Relaxed point defects in ZrNbC2 (R-3m)

Each is one defect in a periodic cell, named by the atoms that it adds and removes. Nearby atoms may have rearranged, and its site needn't be the most stable one. Unless it was free, the lattice is the bulk crystal's, which may come from another functional.

O in place of one C atom (C29Nb15OZr15), relaxed in r2SCAN:
60
Lattice="-4.8603 8.4183 0 8.1005 -0.9354 -5.3127 -8.1005 -0.9354 -5.3127" pbc="T T T"
Zr -4.855 6.55 -10.599
C -1.607 -0.94 -9.212
C 1.618 -0.937 -9.214
C 0.004 1.843 -9.234
C -3.236 1.873 -9.233
C -4.856 4.691 -9.21
C -1.639 4.696 -9.231
Nb -3.236 -0.015 -7.98
Nb -0.003 0.148 -8.024
Nb -4.859 2.828 -7.972
Nb -1.631 2.798 -7.955
Nb -6.602 5.541 -8.019
Nb -3.107 5.543 -8.021
C -4.857 0.935 -6.694
C -1.6 0.932 -6.7
C 1.609 0.928 -6.707
C -6.471 3.762 -6.701
C -3.238 3.757 -6.701
C 0.014 3.75 -6.703
C -8.081 6.545 -6.704
C -1.634 6.542 -6.707
O -4.857 6.548 -6.59
Zr -4.855 -0.931 -5.334
Zr -1.642 -0.916 -5.277
Zr 1.649 -0.915 -5.277
Zr 4.863 -0.923 -5.336
Zr -6.471 1.873 -5.336
Zr -3.229 1.875 -5.321
Zr 0.009 1.878 -5.311
Zr 3.244 1.875 -5.312
Zr -4.851 4.649 -5.269
Zr -8.109 4.673 -5.293
Zr -1.601 4.682 -5.302
Zr 1.629 4.668 -5.32
C -3.227 -0.005 -3.939
C 0.003 -0.004 -3.935
C 3.234 -0.002 -3.938
C -4.854 2.819 -3.936
C -1.619 2.803 -3.924
C 1.626 2.806 -3.919
C -6.468 5.622 -3.939
C -3.244 5.621 -3.94
C 0.026 5.628 -3.912
Nb -4.867 0.933 -2.671
Nb 1.624 0.947 -2.658
Nb -1.603 0.952 -2.657
Nb -0.004 3.715 -2.652
Nb -4.858 6.553 -2.657
Nb -3.225 3.736 -2.649
Nb -6.461 3.768 -2.634
Nb -1.65 6.549 -2.643
Nb -8.06 6.555 -2.638
C -3.236 1.87 -1.387
C 0.004 1.873 -1.385
C -4.859 4.678 -1.384
C -1.625 4.677 -1.389
C -6.48 7.486 -1.387
C -3.231 7.484 -1.383
Zr -1.63 2.81 -0.022
Zr -3.248 5.598 -0.017

S in place of one C atom (C29Nb15SZr15), relaxed in r2SCAN:
60
Lattice="-4.8603 8.4183 0 8.1005 -0.9354 -5.3127 -8.1005 -0.9354 -5.3127" pbc="T T T"
Zr -4.855 6.549 -10.593
C 0.01 1.891 -9.272
C -1.595 4.676 -9.271
C -1.621 -0.928 -9.228
C 1.633 -0.929 -9.23
C -3.234 1.874 -9.235
C -4.856 4.67 -9.231
Nb -3.239 -0.009 -7.987
Nb -0.005 0.22 -8.04
Nb -4.859 2.819 -7.983
Nb -1.626 2.801 -7.966
Nb -6.657 5.505 -8.045
Nb -3.052 5.502 -8.042
Nb 1.632 2.839 -7.939
Nb 0.037 5.606 -7.944
C -4.859 0.936 -6.692
C -1.605 0.948 -6.695
C 1.613 0.944 -6.696
C -6.472 3.747 -6.71
C -3.237 3.741 -6.704
C 0.012 3.749 -6.702
C -1.622 6.536 -6.701
C -8.092 6.551 -6.711
S -4.855 6.551 -6.733
Zr -4.86 -0.934 -5.337
Zr 4.867 -0.927 -5.339
Zr -6.478 1.87 -5.34
Zr -3.232 1.874 -5.324
Zr 0.009 1.884 -5.303
Zr 3.248 1.884 -5.315
Zr -8.103 4.676 -5.306
Zr -1.608 4.672 -5.304
Zr 1.625 4.666 -5.319
Zr -1.699 -0.879 -5.207
Zr 1.709 -0.878 -5.208
Zr -4.851 4.582 -5.202
C -3.257 0.013 -3.91
C 0.003 0.004 -3.918
C 3.265 0.018 -3.911
C -4.855 2.785 -3.909
C -1.625 2.797 -3.92
C 1.626 2.804 -3.918
C -6.467 5.623 -3.927
C -3.243 5.617 -3.927
C -0.019 5.602 -3.949
Nb -4.862 0.935 -2.668
Nb -0.009 3.714 -2.662
Nb -1.601 0.96 -2.643
Nb 1.622 0.956 -2.647
Nb -3.22 3.733 -2.639
Nb -1.647 6.535 -2.639
Nb -4.86 6.552 -2.636
C -3.234 1.872 -1.381
C 0.004 1.87 -1.38
C -4.857 4.681 -1.38
C -1.625 4.676 -1.391
C -6.476 7.486 -1.381
C -3.235 7.486 -1.379
Zr -1.627 2.814 -0.026
Zr -3.244 5.598 -0.019

B in place of one C atom (BC29Nb15Zr15), relaxed in r2SCAN:
60
Lattice="-4.8603 8.4183 0 8.1005 -0.9354 -5.3127 -8.1005 -0.9354 -5.3127" pbc="T T T"
Zr -4.86 6.547 -10.621
C -1.625 -0.932 -9.243
C 1.624 -0.933 -9.242
C -3.241 1.87 -9.238
C 0 1.878 -9.242
C -4.861 4.67 -9.244
C -1.613 4.672 -9.242
Nb -3.236 0 -7.967
Nb 0 0.013 -7.979
Nb 3.236 -0.003 -7.966
Nb -4.858 2.81 -7.967
Nb -1.623 2.804 -7.968
Nb 1.616 2.807 -7.968
Nb -6.489 5.606 -7.981
Nb -3.229 5.606 -7.979
Nb -0.002 5.608 -7.97
C -4.86 0.936 -6.705
C -1.625 0.941 -6.702
C 1.627 0.942 -6.701
C -6.484 3.734 -6.703
C -3.238 3.734 -6.702
C -0.001 3.741 -6.7
C -8.108 6.549 -6.703
B -4.86 6.548 -6.714
C -1.612 6.549 -6.702
Zr -4.863 -0.934 -5.315
Zr -1.639 -0.924 -5.295
Zr 1.638 -0.925 -5.293
Zr 4.863 -0.936 -5.315
Zr -6.481 1.868 -5.315
Zr -3.24 1.871 -5.315
Zr -0.001 1.867 -5.316
Zr 3.24 1.874 -5.312
Zr -8.094 4.68 -5.32
Zr -4.861 4.654 -5.295
Zr -1.627 4.676 -5.318
Zr 1.62 4.675 -5.314
C -3.245 0.004 -3.918
C -0.001 0.006 -3.914
C 3.245 0.004 -3.919
C -4.86 2.801 -3.917
C -1.62 2.806 -3.922
C 1.618 2.805 -3.924
C -6.485 5.61 -3.915
C -3.236 5.608 -3.914
C -0.007 5.607 -3.929
Nb -1.616 0.934 -2.657
Nb 1.615 0.937 -2.655
Nb -3.239 3.746 -2.657
Nb 0.005 3.742 -2.659
Nb -4.862 6.548 -2.658
Nb -1.619 6.546 -2.655
C -3.24 1.873 -1.39
C 0 1.871 -1.389
C -4.857 4.678 -1.39
C -1.618 4.677 -1.389
C -6.477 7.483 -1.389
C -3.242 7.483 -1.391
Zr -1.62 2.806 -0.001
Zr -3.24 5.613 0

N in place of one C atom (C29NNb15Zr15), relaxed in r2SCAN:
60
Lattice="-4.8603 8.4183 0 8.1005 -0.9354 -5.3127 -8.1005 -0.9354 -5.3127" pbc="T T T"
Zr -4.86 6.548 -10.619
C -1.616 -0.939 -9.225
C 1.618 -0.937 -9.226
C -3.241 1.87 -9.233
C 0 1.85 -9.229
C -4.859 4.683 -9.225
C -1.638 4.688 -9.227
Nb -3.246 -0.007 -7.979
Nb -0.004 0.055 -7.985
Nb -4.865 2.806 -7.975
Nb -1.627 2.801 -7.961
Nb 1.629 2.814 -7.959
Nb -6.527 5.586 -7.982
Nb -3.194 5.582 -7.984
Nb 0.014 5.616 -7.958
C -4.861 0.933 -6.697
C -1.611 0.932 -6.702
C 1.611 0.929 -6.706
C 0.005 3.745 -6.706
C -6.477 3.752 -6.701
C -3.24 3.75 -6.703
C -8.092 6.545 -6.703
N -4.861 6.547 -6.667
C -1.629 6.544 -6.706
Zr -4.86 -0.936 -5.32
Zr -1.622 -0.933 -5.31
Zr 1.622 -0.933 -5.311
Zr 4.86 -0.931 -5.32
Zr -6.48 1.872 -5.321
Zr -3.238 1.873 -5.319
Zr 0.003 1.876 -5.308
Zr 3.24 1.87 -5.316
Zr -8.111 4.671 -5.296
Zr -4.858 4.675 -5.309
Zr -1.609 4.679 -5.301
Zr 1.623 4.674 -5.312
C -3.235 -0.006 -3.932
C -0.001 -0.006 -3.933
C 3.234 -0.004 -3.932
C -4.861 2.814 -3.932
C -1.623 2.803 -3.925
C 1.622 2.806 -3.922
C -6.476 5.616 -3.934
C -3.246 5.617 -3.936
C 0.016 5.623 -3.914
Nb -4.86 0.936 -2.667
Nb -1.616 0.945 -2.658
Nb 1.622 0.939 -2.66
Nb -3.235 3.736 -2.655
Nb -0.002 3.734 -2.651
Nb -4.859 6.549 -2.658
Nb -1.631 6.546 -2.649
C -3.24 1.869 -1.389
C 0 1.871 -1.387
C -4.863 4.677 -1.389
C -1.624 4.678 -1.389
C -6.483 7.483 -1.391
C -3.237 7.482 -1.387
Zr -1.626 2.806 -0.008
Zr -3.246 5.605 -0.006

F in place of one C atom (C29FNb15Zr15), relaxed in r2SCAN:
60
Lattice="-4.8603 8.4183 0 8.1005 -0.9354 -5.3127 -8.1005 -0.9354 -5.3127" pbc="T T T"
Zr -4.86 6.546 -10.589
C -1.606 -0.946 -9.208
C 1.607 -0.943 -9.208
C -3.239 1.872 -9.236
C 0 1.85 -9.245
C -4.863 4.693 -9.208
C -1.632 4.688 -9.244
Nb -0.003 0.202 -8.069
Nb -6.66 5.507 -8.063
Nb -3.058 5.518 -8.065
Nb -3.232 -0.024 -7.978
Nb -4.862 2.846 -7.964
Nb -1.642 2.791 -7.958
Nb 1.635 2.84 -7.939
C -4.859 0.935 -6.698
C -1.599 0.924 -6.703
C 1.6 0.92 -6.704
C 0.01 3.748 -6.703
C -6.47 3.767 -6.702
C -3.246 3.76 -6.704
C -8.078 6.541 -6.705
C -1.646 6.538 -6.705
F -4.86 6.543 -6.571
Zr -4.864 -0.93 -5.351
Zr 4.863 -0.922 -5.355
Zr -6.475 1.863 -5.355
Zr -3.232 1.873 -5.325
Zr 0.004 1.868 -5.321
Zr 3.243 1.882 -5.312
Zr -8.105 4.676 -5.308
Zr -1.613 4.68 -5.313
Zr 1.625 4.658 -5.329
Zr -1.7 -0.888 -5.221
Zr 1.699 -0.883 -5.226
Zr -4.854 4.585 -5.209
C -3.238 -0.004 -3.938
C 0 -0.005 -3.936
C 3.236 0.001 -3.938
C -4.857 2.809 -3.932
C -1.622 2.8 -3.925
C 1.621 2.803 -3.921
C -6.469 5.621 -3.943
C -3.249 5.62 -3.942
C 0.011 5.618 -3.925
Nb -4.877 0.925 -2.676
Nb -1.598 0.96 -2.653
Nb 1.615 0.955 -2.654
Nb -0.013 3.699 -2.658
Nb -4.867 6.55 -2.659
Nb -3.222 3.732 -2.639
Nb -8.056 6.544 -2.635
Nb -1.665 6.541 -2.637
C -3.241 1.869 -1.387
C -0.001 1.87 -1.389
C -4.863 4.675 -1.382
C -1.632 4.674 -1.391
C -6.483 7.483 -1.389
C -3.236 7.482 -1.387
Zr -1.638 2.81 -0.035
Zr -3.255 5.591 -0.025
